Relaxed structures: Pm-3m ScPt(111) on Pmmn CuTe(001)

4 cells of ScPt(111) on 6 of CuTe(001), with [1-21] along [010]; the film is strained by +3.2% and −0.9% in the plane and −0.7% along its normal. The learned potential PET-MAD placed the film on the substrate, for up to three pairs of terminations. DFT then relaxed up to 6 Å on each side of the interface, with the rest of the substrate held and the rest of the film rigid, and the same atoms of each slab alone.

The interface (24 Cu, 28 Pt, 28 Sc and 24 Te atoms), relaxed in r2SCAN+rVV10:
104
Lattice="0 7.9688 0 -9.5846 0 0 0 0 38.4" pbc="T T F"
Te -7.989 3.972 7.032
Te -4.795 3.972 7.032
Te -1.6 3.972 7.032
Te -7.989 7.956 7.032
Te -4.795 7.956 7.032
Te -1.6 7.956 7.032
Cu -7.986 1.978 8.696
Cu -4.791 1.978 8.696
Cu -1.596 1.978 8.696
Cu -7.986 5.963 8.696
Cu -4.791 5.963 8.696
Cu -1.596 5.963 8.696
Cu -9.579 3.976 9.214
Cu -6.384 3.976 9.214
Cu -3.189 3.976 9.214
Cu -9.579 7.96 9.214
Cu -6.384 7.96 9.214
Cu -3.189 7.96 9.214
Te -6.393 1.985 10.867
Te -3.198 1.985 10.867
Te -0.003 1.985 10.867
Te -6.393 5.969 10.867
Te -3.198 5.969 10.867
Te -0.003 5.969 10.867
Te -7.928 3.951 13.934
Te -1.494 4.112 13.859
Te -8.041 7.945 13.934
Te -4.848 0.135 14.046
Te -1.583 7.776 14.114
Te -4.74 3.81 14.238
Cu -2.902 1.958 14.274
Cu -3.417 5.949 14.424
Cu -8.315 2 15.53
Cu -7.739 5.962 15.524
Cu -9.573 4.188 15.961
Cu -6.558 0.196 16.08
Cu -9.501 7.813 16.138
Cu -4.654 1.984 16.171
Cu -2.619 3.698 16.204
Cu -6.497 3.764 16.159
Cu -1.747 6.105 16.248
Cu -3.934 7.519 16.42
Te -0.836 2.015 17.201
Te -5.78 5.951 17.327
Te -7.042 1.944 17.944
Te -9.124 5.882 17.872
Te -2.921 5.096 18.523
Te -3.646 1.12 18.564
Sc -1.424 7.519 19.175
Sc -5.118 3.515 19.297
Sc -9.218 3.309 19.519
Sc -7.07 7.327 19.526
Pt -4.974 0.568 20.764
Pt -9.314 0.751 20.815
Pt -1.722 4.499 20.766
Pt -6.928 4.756 20.815
Sc -2.258 1.941 21.348
Sc -4.403 5.982 21.342
Sc -6.997 2.046 21.538
Sc -9.285 6 21.534
Pt -4.534 3.328 22.308
Pt -2.136 7.283 22.367
Pt -9.351 3.29 22.479
Pt -6.929 7.298 22.463
Sc -9.379 0.607 23.418
Sc -4.551 0.603 23.382
Sc -6.888 4.606 23.404
Sc -2.152 4.571 23.385
Pt -2.2 1.914 24.197
Pt -4.5 5.904 24.179
Pt -6.972 1.931 24.273
Pt -9.3 5.903 24.271
Sc -9.344 3.191 25.217
Sc -4.552 3.191 25.217
Sc -6.948 7.176 25.217
Sc -2.155 7.176 25.217
Pt -9.344 0.535 26.157
Pt -4.552 0.535 26.157
Pt -6.948 4.52 26.157
Pt -2.155 4.52 26.157
Sc -6.951 1.836 27.074
Sc -2.159 1.836 27.074
Sc -9.348 5.821 27.074
Sc -4.555 5.821 27.074
Pt -9.352 3.153 28.087
Pt -4.56 3.153 28.087
Pt -6.956 7.138 28.087
Pt -2.163 7.138 28.087
Sc -9.351 0.491 28.933
Sc -4.558 0.491 28.933
Sc -6.955 4.475 28.933
Sc -2.162 4.475 28.933
Pt -6.955 1.792 29.778
Pt -2.163 1.792 29.778
Pt -9.351 5.776 29.778
Pt -4.559 5.776 29.778
Sc -9.35 3.13 30.947
Sc -4.558 3.13 30.947
Sc -6.954 7.115 30.947
Sc -2.162 7.115 30.947
Pt -9.349 0.433 31.406
Pt -4.557 0.433 31.406
Pt -6.953 4.418 31.406
Pt -2.161 4.418 31.406

The strained slab of Pm-3m ScPt(111) alone (28 Pt and 28 Sc atoms), relaxed in r2SCAN+rVV10:
56
Lattice="0 7.9688 0 -9.5846 0 0 0 0 25.6" pbc="T T F"
Sc -9.341 3.31 6.952
Sc -4.549 3.31 6.952
Sc -6.945 7.294 6.952
Sc -2.153 7.294 6.952
Pt -9.341 0.67 7.877
Pt -4.549 0.67 7.877
Pt -6.945 4.654 7.877
Pt -2.153 4.654 7.877
Sc -6.944 1.984 8.69
Sc -2.152 1.984 8.69
Sc -9.341 5.968 8.69
Sc -4.548 5.968 8.69
Pt -9.341 3.303 9.589
Pt -4.548 3.303 9.589
Pt -6.944 7.287 9.589
Pt -2.152 7.287 9.589
Sc -9.339 0.609 10.582
Sc -4.546 0.609 10.582
Sc -6.942 4.594 10.582
Sc -2.15 4.594 10.582
Pt -6.942 1.924 11.481
Pt -2.149 1.924 11.481
Pt -9.338 5.909 11.481
Pt -4.545 5.909 11.481
Sc -9.337 3.207 12.434
Sc -4.544 3.207 12.434
Sc -6.94 7.192 12.434
Sc -2.148 7.192 12.434
Pt -9.337 0.551 13.374
Pt -4.544 0.551 13.374
Pt -6.94 4.535 13.374
Pt -2.148 4.535 13.374
Sc -6.944 1.852 14.291
Sc -2.152 1.852 14.291
Sc -9.34 5.837 14.291
Sc -4.548 5.837 14.291
Pt -9.345 3.169 15.304
Pt -4.552 3.169 15.304
Pt -6.948 7.154 15.304
Pt -2.156 7.154 15.304
Sc -9.343 0.506 16.15
Sc -4.551 0.506 16.15
Sc -6.947 4.491 16.15
Sc -2.155 4.491 16.15
Pt -6.948 1.808 16.995
Pt -2.156 1.808 16.995
Pt -9.344 5.792 16.995
Pt -4.552 5.792 16.995
Sc -9.343 3.146 18.164
Sc -4.55 3.146 18.164
Sc -6.947 7.13 18.164
Sc -2.154 7.13 18.164
Pt -9.342 0.449 18.623
Pt -4.55 0.449 18.623
Pt -6.946 4.433 18.623
Pt -2.153 4.433 18.623

The interface (24 Cu, 28 Pt, 28 Sc and 24 Te atoms), relaxed in r2SCAN+rVV10:
104
Lattice="0 7.9688 0 -9.5846 0 0 0 0 38.4" pbc="T T F"
Te -7.989 3.972 6.958
Te -4.795 3.972 6.958
Te -1.6 3.972 6.958
Te -7.989 7.956 6.958
Te -4.795 7.956 6.958
Te -1.6 7.956 6.958
Cu -7.986 1.978 8.621
Cu -4.791 1.978 8.621
Cu -1.596 1.978 8.621
Cu -7.986 5.963 8.621
Cu -4.791 5.963 8.621
Cu -1.596 5.963 8.621
Cu -9.579 3.976 9.14
Cu -6.384 3.976 9.14
Cu -3.189 3.976 9.14
Cu -9.579 7.96 9.14
Cu -6.384 7.96 9.14
Cu -3.189 7.96 9.14
Te -6.393 1.985 10.793
Te -3.198 1.985 10.793
Te -0.003 1.985 10.793
Te -6.393 5.969 10.793
Te -3.198 5.969 10.793
Te -0.003 5.969 10.793
Te -7.974 0.035 13.881
Te -4.798 0.033 13.877
Te -8.002 3.987 13.876
Te -4.768 3.99 13.873
Te -1.594 4.033 13.908
Te -1.593 7.956 13.889
Cu -1.597 2.012 15.445
Cu -7.935 2.007 15.549
Cu -4.833 2.008 15.541
Cu -7.973 5.995 15.467
Cu -4.791 5.995 15.47
Cu -1.6 5.987 15.613
Cu -6.382 3.991 15.94
Cu -6.38 0.037 16.03
Cu -9.559 4.017 16.026
Cu -3.216 4.018 16.03
Cu -9.569 7.966 15.969
Cu -3.208 7.967 15.966
Te -3.178 2.008 17.737
Te -0.006 2.009 17.738
Te -6.387 5.996 17.718
Te -6.383 2.046 17.808
Te -9.544 6.03 17.797
Te -3.227 6.032 17.803
Pt -3.882 3.748 19.747
Pt -6.365 7.803 19.747
Pt -8.832 3.733 19.751
Pt -1.57 7.51 19.775
Sc -8.801 0.8 20.354
Sc -3.925 0.801 20.357
Sc -6.36 4.75 20.386
Sc -1.563 4.798 20.38
Pt -1.571 2.007 21.514
Pt -6.361 2.065 21.497
Pt -8.727 6.039 21.49
Pt -3.992 6.043 21.488
Sc -8.76 3.326 22.32
Sc -3.96 3.328 22.318
Sc -6.361 7.309 22.315
Sc -1.568 7.321 22.344
Pt -8.754 0.624 23.2
Pt -3.967 0.625 23.201
Pt -6.359 4.597 23.215
Pt -1.567 4.617 23.213
Sc -6.36 1.964 24.163
Sc -1.567 1.971 24.177
Sc -8.755 5.951 24.164
Sc -3.965 5.951 24.162
Pt -8.755 3.276 25.096
Pt -3.963 3.276 25.096
Pt -6.359 7.26 25.096
Pt -1.567 7.26 25.096
Sc -8.755 0.62 26.037
Sc -3.963 0.62 26.037
Sc -6.359 4.604 26.037
Sc -1.567 4.604 26.037
Pt -6.359 1.93 26.995
Pt -1.566 1.93 26.995
Pt -8.755 5.914 26.995
Pt -3.962 5.914 26.995
Sc -8.752 3.233 27.871
Sc -3.96 3.233 27.871
Sc -6.356 7.217 27.871
Sc -1.564 7.217 27.871
Pt -8.754 0.545 28.834
Pt -3.962 0.545 28.834
Pt -6.358 4.53 28.834
Pt -1.566 4.53 28.834
Sc -6.357 1.88 29.777
Sc -1.564 1.88 29.777
Sc -8.753 5.864 29.777
Sc -3.961 5.864 29.777
Pt -8.757 3.207 30.599
Pt -3.965 3.207 30.599
Pt -6.361 7.191 30.599
Pt -1.568 7.191 30.599
Sc -8.754 0.569 31.492
Sc -3.962 0.569 31.492
Sc -6.358 4.554 31.492
Sc -1.566 4.554 31.492

The strained slab of Pm-3m ScPt(111) alone (28 Pt and 28 Sc atoms), relaxed in r2SCAN+rVV10:
56
Lattice="0 7.9688 0 -9.5846 0 0 0 0 25.6" pbc="T T F"
Pt -8.742 3.428 7
Pt -3.949 3.428 7
Pt -6.346 7.412 7
Pt -1.553 7.412 7
Sc -8.742 0.73 7.467
Sc -3.949 0.731 7.467
Sc -6.345 4.715 7.467
Sc -1.553 4.715 7.467
Pt -6.345 2.08 8.586
Pt -1.553 2.08 8.586
Pt -8.742 6.065 8.586
Pt -3.949 6.065 8.586
Sc -8.742 3.383 9.46
Sc -3.949 3.383 9.46
Sc -6.345 7.367 9.46
Sc -1.553 7.367 9.461
Pt -8.741 0.727 10.356
Pt -3.949 0.727 10.356
Pt -6.345 4.712 10.356
Pt -1.553 4.712 10.356
Sc -6.345 2.039 11.286
Sc -1.553 2.039 11.286
Sc -8.742 6.024 11.286
Sc -3.949 6.024 11.286
Pt -8.741 3.341 12.23
Pt -3.949 3.341 12.23
Pt -6.345 7.326 12.23
Pt -1.553 7.326 12.23
Sc -8.741 0.685 13.17
Sc -3.949 0.685 13.17
Sc -6.345 4.669 13.17
Sc -1.553 4.669 13.17
Pt -6.345 1.995 14.129
Pt -1.553 1.995 14.129
Pt -8.741 5.979 14.129
Pt -3.949 5.979 14.129
Sc -8.739 3.298 15.004
Sc -3.947 3.298 15.004
Sc -6.343 7.282 15.004
Sc -1.55 7.282 15.004
Pt -8.741 0.61 15.967
Pt -3.948 0.61 15.967
Pt -6.344 4.595 15.967
Pt -1.552 4.595 15.967
Sc -6.343 1.945 16.91
Sc -1.551 1.945 16.91
Sc -8.739 5.929 16.91
Sc -3.947 5.929 16.91
Pt -8.743 3.272 17.732
Pt -3.951 3.272 17.732
Pt -6.347 7.256 17.732
Pt -1.555 7.256 17.732
Sc -8.74 0.635 18.625
Sc -3.948 0.635 18.625
Sc -6.344 4.619 18.625
Sc -1.552 4.619 18.625
